Relaxed surfaces of TiNb3Te6 (P6322)

Miller indices refer to the conventional cell with roughly a = 6.4 Å, c = 14.0 Å. A slab's termination, or an adsorbate's site, needn't be the most stable one. Unless it was free, the lattice is the bulk crystal's, which may come from another functional.

A (0001) slab (12 Nb, 24 Te and 4 Ti atoms, net moment 5.5 μB), relaxed in r2SCAN+rVV10:
40
Lattice="6.472 0 0 -0.0036 11.2077 0 0 0 28.654" pbc="T T F"
Ti 3.276 9.343 7.586
Te 4.33 0.093 9.121
Te 1.093 1.901 9.055
Te 4.305 3.733 9.076
Te 1.078 5.584 9.059
Te 4.346 7.4 9.128
Te 1.022 9.334 9.087
Nb 0.044 0.033 10.87
Nb 3.197 1.917 10.913
Nb 0 3.735 10.874
Nb 3.198 5.568 10.887
Nb 0.046 7.441 10.904
Nb 3.227 9.349 10.872
Te 4.284 7.465 12.64
Te 4.34 11.197 12.639
Te 1.024 1.882 12.691
Te 4.341 3.781 12.685
Te 1.094 5.548 12.694
Te 1.099 9.384 12.662
Ti 3.244 1.866 14.336
Ti 6.463 7.472 14.322
Te 5.433 1.852 16.018
Te 2.133 3.766 16.004
Te 5.363 5.58 16.012
Te 2.198 7.48 15.972
Te 5.365 9.379 15.977
Te 2.135 11.146 15.965
Nb 0.027 7.509 17.749
Nb 3.197 1.825 17.754
Nb 6.468 3.738 17.79
Nb 3.2 5.629 17.783
Nb 3.232 9.339 17.781
Nb 0.033 11.167 17.779
Te 5.361 1.789 19.54
Te 5.373 5.688 19.544
Te 2.211 3.721 19.564
Te 2.138 7.498 19.595
Te 5.397 9.33 19.585
Te 2.154 11.182 19.602
Ti 6.436 3.734 21.075

A (0001) slab (6 Nb, 12 Te and 2 Ti atoms, net moment 3.4 μB), relaxed in r2SCAN+rVV10 with the first 10 atoms held:
20
Lattice="6.4702 0 0 -3.2351 5.6054 0 0 0 26.9795" pbc="T T F"
Nb 0.01 3.746 10.835
Nb 0.001 0 10.859
Nb 3.245 1.86 10.882
Te 1.042 1.874 12.64
Te -2.125 3.772 12.644
Te 1.103 5.563 12.652
Ti 3.235 1.869 14.327
Te -1.042 1.874 16.014
Te 2.125 3.772 16.01
Te -1.103 5.563 16.002
Ti 0.006 3.737 7.498
Te 4.346 0.056 9.065
Te 1.12 1.822 9.075
Te 4.261 3.729 9.075
Nb 3.226 1.868 17.768
Nb -0.003 3.734 17.809
Nb 3.225 5.605 17.803
Te 2.155 0.01 19.599
Te 5.369 1.865 19.602
Te 2.158 3.723 19.605

A (11-22) slab (24 Nb, 48 Te and 8 Ti atoms, net moment 4.9 μB), relaxed in r2SCAN+rVV10 with the first 28 atoms held:
80
Lattice="11.2108 0 0 0 15.3086 0 0 0 26.51" pbc="T T F"
Te 11.168 10.047 11.497
Te 3.772 10.058 11.494
Te 7.48 10.032 11.558
Ti 3.736 0.409 11.789
Ti 1.869 8.063 11.789
Te 7.48 6.094 12.02
Te 3.772 6.068 12.084
Te 11.168 6.08 12.081
Te 0.043 13.299 13.014
Te 7.439 13.294 13.003
Te 3.731 13.262 13.064
Nb 1.86 11.19 13.236
Nb 3.746 3.527 13.254
Nb 0 3.552 13.256
Nb 7.465 3.569 13.274
Nb 5.605 11.207 13.254
Nb 9.351 11.232 13.256
Te 9.336 1.497 13.446
Te 1.833 1.465 13.507
Te 5.648 1.46 13.496
Te 5.563 8.679 14.429
Te 9.378 8.691 14.426
Te 1.874 8.665 14.49
Ti 7.475 6.696 14.721
Ti 9.341 14.35 14.721
Te 1.874 4.727 14.952
Te 5.563 4.712 15.013
Te 9.378 4.701 15.015
Te 9.355 4.402 7.815
Te 1.818 4.539 7.827
Te 5.579 4.657 7.797
Te 9.386 8.007 8.038
Te 5.725 11.703 8.434
Te 9.317 11.673 8.45
Te 1.876 11.627 8.552
Ti 7.537 9.645 8.929
Ti 9.332 1.835 9.008
Te 1.801 8.297 9.039
Nb 0.03 6.148 9.145
Nb 7.526 6.167 9.082
Te 5.488 8.159 9.077
Nb 3.593 6.166 9.165
Te 9.385 14.638 9.97
Te 1.895 14.699 10.011
Te 5.6 14.687 10.023
Nb 7.505 12.578 10.333
Nb 0.039 12.558 10.36
Nb 3.743 12.617 10.36
Te 3.751 2.645 10.467
Nb 9.353 4.537 10.634
Nb 5.632 4.632 10.609
Te 0.081 2.468 10.656
Te 7.375 2.51 10.656
Nb 1.819 4.58 10.665
Nb 7.425 10.179 15.845
Nb 0.027 10.127 15.901
Nb 3.748 10.222 15.876
Te 1.769 12.249 15.854
Te 5.687 12.291 15.854
Te 9.357 12.114 16.043
Nb 5.644 2.201 16.15
Nb 9.349 2.142 16.15
Nb 1.899 2.181 16.177
Te 3.779 0.121 16.54
Te 7.501 0.06 16.499
Te 11.205 0.072 16.487
Nb 9.198 8.593 17.345
Te 11.093 6.6 17.433
Nb 1.92 8.592 17.428
Nb 5.635 8.612 17.365
Te 7.406 6.463 17.471
Ti 3.727 12.924 17.502
Ti 1.932 5.114 17.581
Te 7.481 3.132 17.958
Te 0.119 3.056 18.076
Te 3.712 3.086 18.06
Te 3.781 6.752 18.472
Te 11.184 10.102 18.713
Te 7.423 10.22 18.683
Te 3.75 10.357 18.695

A (11-21) slab (24 Nb, 48 Te and 8 Ti atoms, net moment 4.5 μB), relaxed in r2SCAN+rVV10 with the first 33 atoms held:
80
Lattice="11.2108 0 0 5.6054 14.2462 0 0 0 26.5935" pbc="T T F"
Nb 5.605 6.021 11.329
Nb 9.351 5.996 11.332
Nb 13.07 6.042 11.343
Te 11.168 11.28 11.422
Te 14.983 11.291 11.417
Te 7.48 11.278 11.484
Te 3.731 4.049 11.938
Te 7.439 4.031 12.004
Te 11.254 4.024 11.995
Ti 13.08 9.399 12.116
Te 1.833 0.521 12.228
Te 5.648 0.528 12.237
Te 9.336 0.502 12.294
Te 7.48 7.52 12.747
Te 3.772 7.508 12.815
Te 11.168 7.518 12.809
Nb 5.605 12.777 12.902
Nb 9.351 12.802 12.899
Nb 13.07 12.756 12.889
Ti 3.736 1.909 13.691
Nb 3.746 5.262 14.483
Nb 7.465 5.307 14.493
Nb 11.211 5.286 14.48
Te 5.563 10.546 14.573
Te 13.085 10.544 14.635
Te 9.378 10.556 14.568
Te 5.648 3.289 15.145
Te 9.336 3.315 15.089
Te 1.833 3.296 15.154
Ti 7.475 8.664 15.266
Te 5.648 14.04 15.388
Te 9.336 14.014 15.444
Te 13.044 14.033 15.378
Te 12.913 5.591 7.41
Te 9.385 8.54 7.94
Te 5.666 12.094 8.19
Te 9.293 12.242 8.164
Te 13.037 12.181 8.264
Te 5.568 5.053 8.635
Te 9.436 4.771 8.743
Te 7.461 1.238 8.974
Te 11.195 1.244 8.97
Te 3.686 1.35 9.039
Ti 7.558 10.259 8.994
Ti 3.025 4.195 9.302
Nb 11.265 6.846 9.339
Nb 3.373 6.854 9.305
Nb 7.76 6.876 9.327
Te 12.965 9.101 9.347
Te 5.573 8.572 9.73
Nb 7.476 13.528 9.775
Nb 14.939 13.529 9.794
Nb 11.169 13.553 9.817
Ti 9.345 2.595 10.493
Nb 7.499 12.131 15.838
Te 13.058 6.757 15.874
Te 9.385 6.723 16.008
Te 5.551 6.767 15.969
Nb 11.197 12.11 15.954
Nb 14.931 12.05 15.976
Ti 9.34 1.035 17.01
Nb 9.317 4.39 17.607
Nb 1.912 4.513 17.614
Nb 5.556 4.507 17.58
Nb 5.93 11.009 17.645
Te 14.875 9.42 17.666
Nb 9.32 10.999 17.753
Nb 12.696 11.114 17.983
Te 7.511 8.861 18.13
Te 7.419 2.416 18.299
Te 11.229 2.444 18.324
Te 3.753 2.598 18.379
Ti 12.951 7.709 18.365
Te 7.556 12.95 18.587
Te 14.96 12.891 18.627
Te 11.034 13.135 18.601
Te 7.454 5.673 19.212
Te 11.249 5.708 19.245
Te 3.666 5.995 19.219
Te 11.087 9.378 19.323

A (11-23) slab (24 Nb, 48 Te and 8 Ti atoms, net moment 8.2 μB), relaxed in r2SCAN+rVV10 with the first 24 atoms held:
80
Lattice="11.2108 0 0 5.6054 16.9316 0 0 0 25.3825" pbc="T T F"
Nb 1.86 3.844 10.78
Nb 5.605 3.829 10.76
Nb 9.351 3.805 10.753
Ti 9.341 16.065 11.422
Nb 7.465 11.355 12.063
Nb 11.211 11.369 12.083
Nb 14.957 11.393 12.09
Te 5.648 13.471 12.209
Te 13.044 13.468 12.198
Te 9.336 13.426 12.252
Te 7.48 4.693 12.634
Te 3.772 4.656 12.692
Te 11.168 4.668 12.691
Ti 13.08 6.672 12.747
Te 3.772 8.688 12.802
Te 11.168 8.676 12.803
Te 7.48 8.651 12.86
Te 14.942 16.85 13.242
Te 7.439 16.808 13.296
Te 11.254 16.805 13.285
Nb 3.746 1.951 13.404
Nb 7.465 1.989 13.431
Nb 11.211 1.975 13.411
Ti 14.947 14.211 14.073
Te 3.283 7.978 6.894
Te 11.249 12.205 7.492
Te 15.016 12.342 7.489
Te 7.514 12.373 7.53
Ti 13.268 10.334 7.584
Te 9.251 3.282 7.852
Te 1.677 3.8 7.94
Te 5.587 3.811 7.89
Te 9.17 7.577 7.975
Nb 3.627 5.768 8.381
Nb 7.775 5.366 8.85
Nb 10.64 5.379 8.859
Ti 9.338 0.804 9.005
Nb 13.09 13.084 9.441
Te 11.213 15.255 9.412
Nb 5.721 13.083 9.466
Nb 9.349 13.19 9.46
Te 14.999 15.129 9.454
Te 7.527 15.328 9.485
Te 12.842 6.624 10.072
Ti 7.611 8.475 10.058
Te 5.592 10.425 10.138
Te 5.605 6.602 10.155
Te 9.382 10.532 10.168
Te 13.098 10.413 10.254
Te 3.73 1.775 10.551
Te 7.4 1.709 10.668
Te 11.283 1.714 10.657
Nb 5.67 9.773 14.518
Nb 9.396 9.993 14.5
Nb 12.941 10.007 14.452
Te 7.378 11.933 14.833
Te 11.231 12.118 14.849
Te 14.997 11.753 14.967
Te 1.877 2.755 15.333
Ti 7.508 4.808 15.294
Te 5.53 6.413 15.269
Te 9.353 2.711 15.4
Te 5.588 2.807 15.401
Te 12.983 6.069 15.486
Nb 3.42 8.208 15.68
Nb 7.7 8.168 15.787
Nb 11.229 8.223 15.764
Te 5.61 14.863 15.897
Te 13.085 14.863 15.925
Nb 9.321 0.02 16.05
Nb 1.735 0.138 16.017
Nb 5.78 0.153 16.01
Te 9.425 6.141 16.493
Ti 9.283 12.552 16.608
Te 9.363 15.411 16.903
Te 5.584 9.333 17.272
Te 12.984 9.667 17.301
Te 9.381 9.785 17.335
Te 7.437 0.795 18.012
Te 11.241 0.774 17.992
